Relaxed structures from a DFT study of CH3Cl adsorbed on Sc/Si-terminated ScSi(010) (axes c < a < b)

They can include metastable forms and reference structures, such as a clean host or a free molecule. Learned potentials proposed many of the starting structures, and made any amorphous part.

A slab (CClH3Sc32Si32), relaxed in rev-vdW-DF2 with the first 32 atoms held:
69
Lattice="10.8048 0 0 -0.896 10.7675 0 0 0 25" pbc="T T F"
Sc 0.619 0.673 6
Sc 6.022 0.673 6
Sc 3.096 3.365 6
Sc 8.499 3.365 6
Sc 0.171 6.057 6
Sc 5.574 6.057 6
Sc 2.648 8.749 6
Sc 8.051 8.749 6
Si 3.321 0.673 6.562
Si 8.723 0.673 6.562
Si 0.395 3.365 6.562
Si 5.798 3.365 6.562
Si 2.873 6.057 6.562
Si 8.275 6.057 6.562
Si -0.053 8.749 6.562
Si 5.35 8.749 6.562
Si 4.559 2.019 8.182
Si 9.961 2.019 8.182
Si 1.634 4.711 8.182
Si 7.036 4.711 8.182
Si 4.111 7.403 8.182
Si 9.514 7.403 8.182
Si 1.186 10.095 8.182
Si 6.588 10.095 8.182
Sc 1.858 2.019 8.744
Sc 7.26 2.019 8.744
Sc 4.335 4.711 8.744
Sc 9.738 4.711 8.744
Sc 1.41 7.403 8.744
Sc 6.812 7.403 8.744
Sc 3.887 10.095 8.744
Sc 9.289 10.095 8.744
Sc 4.557 2.018 10.94
Sc 9.962 2.023 10.94
Sc 1.637 4.711 10.938
Sc 7.037 4.713 10.94
Sc 4.111 7.4 10.938
Sc 9.513 7.405 10.94
Sc 1.183 10.095 10.94
Sc 6.584 10.093 10.94
Si 1.857 2.018 11.498
Si 7.26 2.019 11.503
Si 4.337 4.709 11.496
Si 9.736 4.711 11.494
Si 1.41 7.402 11.492
Si 6.813 7.404 11.498
Si 3.887 10.096 11.494
Si 9.285 10.099 11.501
Si 0.62 0.671 13.161
Si 6.015 0.674 13.156
Si 3.096 3.365 13.16
Si 8.497 3.372 13.156
Si 0.172 6.056 13.155
Si 5.573 6.057 13.16
Si 2.649 8.748 13.155
Si 8.053 8.748 13.161
Sc 3.32 0.671 13.574
Sc 8.719 0.677 13.612
Sc 0.396 3.369 13.57
Sc 5.796 3.366 13.574
Sc 2.872 6.057 13.575
Sc 8.277 6.058 13.574
Sc -0.048 8.744 13.564
Sc 5.346 8.748 13.57
Cl 8.623 0.761 16.289
H 8.731 9.376 16.498
H -0.848 10.707 16.501
C 8.993 10.363 16.895
H 8.956 10.395 17.988

A slab (CClH3Sc32Si32), relaxed in rev-vdW-DF2 with the first 32 atoms held:
69
Lattice="10.8048 0 0 -0.896 10.7675 0 0 0 25" pbc="T T F"
Sc 0.619 0.673 6
Sc 6.022 0.673 6
Sc 3.096 3.365 6
Sc 8.499 3.365 6
Sc 0.171 6.057 6
Sc 5.574 6.057 6
Sc 2.648 8.749 6
Sc 8.051 8.749 6
Si 3.321 0.673 6.562
Si 8.723 0.673 6.562
Si 0.395 3.365 6.562
Si 5.798 3.365 6.562
Si 2.873 6.057 6.562
Si 8.275 6.057 6.562
Si -0.053 8.749 6.562
Si 5.35 8.749 6.562
Si 4.559 2.019 8.182
Si 9.961 2.019 8.182
Si 1.634 4.711 8.182
Si 7.036 4.711 8.182
Si 4.111 7.403 8.182
Si 9.514 7.403 8.182
Si 1.186 10.095 8.182
Si 6.588 10.095 8.182
Sc 1.858 2.019 8.744
Sc 7.26 2.019 8.744
Sc 4.335 4.711 8.744
Sc 9.738 4.711 8.744
Sc 1.41 7.403 8.744
Sc 6.812 7.403 8.744
Sc 3.887 10.095 8.744
Sc 9.289 10.095 8.744
Sc 4.558 2.019 10.942
Sc 9.961 2.019 10.944
Sc 1.633 4.71 10.944
Sc 7.029 4.717 10.934
Sc 4.112 7.402 10.939
Sc 9.514 7.404 10.942
Sc 1.19 10.09 10.933
Sc 6.589 10.096 10.944
Si 1.86 2.019 11.492
Si 7.256 2.018 11.493
Si 4.329 4.709 11.499
Si 9.738 4.715 11.492
Si 1.41 7.397 11.498
Si 6.813 7.409 11.499
Si 3.893 10.095 11.498
Si 9.29 10.092 11.492
Si 0.646 0.648 13.113
Si 8.471 3.391 13.106
Si 6.033 0.677 13.167
Si 3.081 3.361 13.17
Si 0.168 6.045 13.167
Si 5.568 6.062 13.159
Si 2.654 8.744 13.159
Si 8.054 8.764 13.17
Sc 3.326 0.666 13.57
Sc 8.75 0.708 13.611
Sc 0.362 3.335 13.611
Sc 5.788 3.37 13.574
Sc 2.867 6.052 13.581
Sc 8.269 6.066 13.574
Sc -0.046 8.744 13.57
Sc 5.354 8.754 13.581
Cl 9.754 2.192 15.854
H 0.674 0.613 16.328
C 0.015 1.196 16.983
H 10.153 0.56 17.573
H 0.569 1.903 17.607

A slab (CClH3Sc32Si32), relaxed in rev-vdW-DF2 with the first 32 atoms held:
69
Lattice="10.8048 0 0 -0.896 10.7675 0 0 0 25" pbc="T T F"
Sc 0.619 0.673 6
Sc 6.022 0.673 6
Sc 3.096 3.365 6
Sc 8.499 3.365 6
Sc 0.171 6.057 6
Sc 5.574 6.057 6
Sc 2.648 8.749 6
Sc 8.051 8.749 6
Si 3.321 0.673 6.562
Si 8.723 0.673 6.562
Si 0.395 3.365 6.562
Si 5.798 3.365 6.562
Si 2.873 6.057 6.562
Si 8.275 6.057 6.562
Si -0.053 8.749 6.562
Si 5.35 8.749 6.562
Si 4.559 2.019 8.182
Si 9.961 2.019 8.182
Si 1.634 4.711 8.182
Si 7.036 4.711 8.182
Si 4.111 7.403 8.182
Si 9.514 7.403 8.182
Si 1.186 10.095 8.182
Si 6.588 10.095 8.182
Sc 1.858 2.019 8.744
Sc 7.26 2.019 8.744
Sc 4.335 4.711 8.744
Sc 9.738 4.711 8.744
Sc 1.41 7.403 8.744
Sc 6.812 7.403 8.744
Sc 3.887 10.095 8.744
Sc 9.289 10.095 8.744
Sc 4.559 2.019 10.939
Sc 9.962 2.019 10.941
Sc 1.632 4.708 10.941
Sc 7.035 4.712 10.94
Sc 4.111 7.403 10.944
Sc 9.514 7.403 10.939
Sc 1.188 10.094 10.94
Sc 6.591 10.098 10.938
Si 1.859 2.02 11.495
Si 7.26 2.022 11.495
Si 4.332 4.712 11.502
Si 9.738 4.712 11.495
Si 1.411 7.4 11.502
Si 6.811 7.402 11.493
Si 3.886 10.093 11.493
Si 9.292 10.095 11.495
Si 0.62 0.674 13.159
Si 6.022 0.675 13.157
Si 3.095 3.362 13.15
Si 8.5 3.366 13.159
Si 0.169 6.055 13.15
Si 5.574 6.058 13.155
Si 2.65 8.749 13.155
Si 8.053 8.749 13.157
Sc 3.322 0.672 13.572
Sc 8.723 0.673 13.575
Sc 0.398 3.368 13.578
Sc 5.801 3.363 13.573
Sc 2.864 6.047 13.631
Sc 8.274 6.058 13.572
Sc -0.055 8.752 13.573
Sc 5.357 8.756 13.56
Cl 2.892 6.076 16.304
H 5.055 7.083 16.371
H 3.716 8.316 16.369
C 4.087 7.375 16.796
H 4.109 7.401 17.89

A slab (CClH3Sc32Si32), relaxed in rev-vdW-DF2 with the first 32 atoms held:
69
Lattice="10.8048 0 0 -0.896 10.7675 0 0 0 25" pbc="T T F"
Sc 0.619 0.673 6
Sc 6.022 0.673 6
Sc 3.096 3.365 6
Sc 8.499 3.365 6
Sc 0.171 6.057 6
Sc 5.574 6.057 6
Sc 2.648 8.749 6
Sc 8.051 8.749 6
Si 3.321 0.673 6.562
Si 8.723 0.673 6.562
Si 0.395 3.365 6.562
Si 5.798 3.365 6.562
Si 2.873 6.057 6.562
Si 8.275 6.057 6.562
Si -0.053 8.749 6.562
Si 5.35 8.749 6.562
Si 4.559 2.019 8.182
Si 9.961 2.019 8.182
Si 1.634 4.711 8.182
Si 7.036 4.711 8.182
Si 4.111 7.403 8.182
Si 9.514 7.403 8.182
Si 1.186 10.095 8.182
Si 6.588 10.095 8.182
Sc 1.858 2.019 8.744
Sc 7.26 2.019 8.744
Sc 4.335 4.711 8.744
Sc 9.738 4.711 8.744
Sc 1.41 7.403 8.744
Sc 6.812 7.403 8.744
Sc 3.887 10.095 8.744
Sc 9.289 10.095 8.744
Sc 4.56 2.02 10.94
Sc 9.964 2.019 10.938
Sc 1.634 4.708 10.938
Sc 7.036 4.713 10.939
Sc 4.107 7.401 10.94
Sc 9.511 7.403 10.939
Sc 1.185 10.093 10.94
Sc 6.589 10.099 10.94
Si 1.86 2.017 11.496
Si 7.259 2.019 11.494
Si 4.336 4.712 11.498
Si 9.738 4.71 11.492
Si 1.41 7.404 11.494
Si 6.808 7.407 11.501
Si 3.887 10.095 11.504
Si 9.289 10.093 11.498
Si 0.619 0.673 13.16
Si 6.021 0.679 13.156
Si 3.096 3.365 13.16
Si 8.499 3.364 13.155
Si 0.172 6.056 13.155
Si 5.577 6.055 13.161
Si 2.642 8.749 13.156
Si 8.053 8.746 13.161
Sc 3.319 0.674 13.574
Sc 8.723 0.676 13.57
Sc 0.395 3.365 13.575
Sc 5.8 3.365 13.574
Sc 2.869 6.056 13.57
Sc 8.28 6.052 13.563
Sc -0.053 8.746 13.574
Sc 5.347 8.751 13.613
Cl 5.266 8.819 16.293
H 6.272 6.667 16.488
H 7.496 8 16.485
C 6.537 7.654 16.886
H 6.509 7.682 17.979

A slab (CClH3Sc32Si32), relaxed in rev-vdW-DF2 with the first 32 atoms held:
69
Lattice="10.8048 0 0 -0.896 10.7675 0 0 0 25" pbc="T T F"
Sc 0.619 0.673 6
Sc 6.022 0.673 6
Sc 3.096 3.365 6
Sc 8.499 3.365 6
Sc 0.171 6.057 6
Sc 5.574 6.057 6
Sc 2.648 8.749 6
Sc 8.051 8.749 6
Si 3.321 0.673 6.562
Si 8.723 0.673 6.562
Si 0.395 3.365 6.562
Si 5.798 3.365 6.562
Si 2.873 6.057 6.562
Si 8.275 6.057 6.562
Si -0.053 8.749 6.562
Si 5.35 8.749 6.562
Si 4.559 2.019 8.182
Si 9.961 2.019 8.182
Si 1.634 4.711 8.182
Si 7.036 4.711 8.182
Si 4.111 7.403 8.182
Si 9.514 7.403 8.182
Si 1.186 10.095 8.182
Si 6.588 10.095 8.182
Sc 1.858 2.019 8.744
Sc 7.26 2.019 8.744
Sc 4.335 4.711 8.744
Sc 9.738 4.711 8.744
Sc 1.41 7.403 8.744
Sc 6.812 7.403 8.744
Sc 3.887 10.095 8.744
Sc 9.289 10.095 8.744
Sc 4.552 2.025 10.934
Sc 9.96 2.018 10.944
Sc 1.635 4.71 10.939
Sc 7.037 4.712 10.942
Sc 4.112 7.404 10.944
Sc 9.518 7.398 10.933
Sc 1.185 10.094 10.942
Sc 6.588 10.095 10.945
Si 1.852 2.017 11.499
Si 7.261 2.023 11.492
Si 4.336 4.717 11.499
Si 9.738 4.705 11.498
Si 1.416 7.403 11.498
Si 6.813 7.4 11.492
Si 3.883 10.094 11.493
Si 9.292 10.094 11.492
Si 5.994 0.699 13.107
Si 8.078 8.724 13.113
Si 0.604 0.668 13.17
Si 3.09 3.37 13.159
Si 8.496 3.353 13.167
Si 0.177 6.052 13.159
Si 5.577 6.072 13.17
Si 2.66 8.752 13.167
Sc 8.69 0.642 13.612
Sc 3.311 0.678 13.574
Sc 0.39 3.36 13.581
Sc 5.792 3.374 13.574
Sc 2.877 6.062 13.581
Sc 8.282 6.052 13.57
Sc -0.047 8.742 13.57
Sc 5.377 8.784 13.612
Cl 6.383 10.266 15.857
H 8.093 8.668 16.326
C 7.451 9.267 16.983
H 6.784 8.648 17.59
H 8.024 9.974 17.591
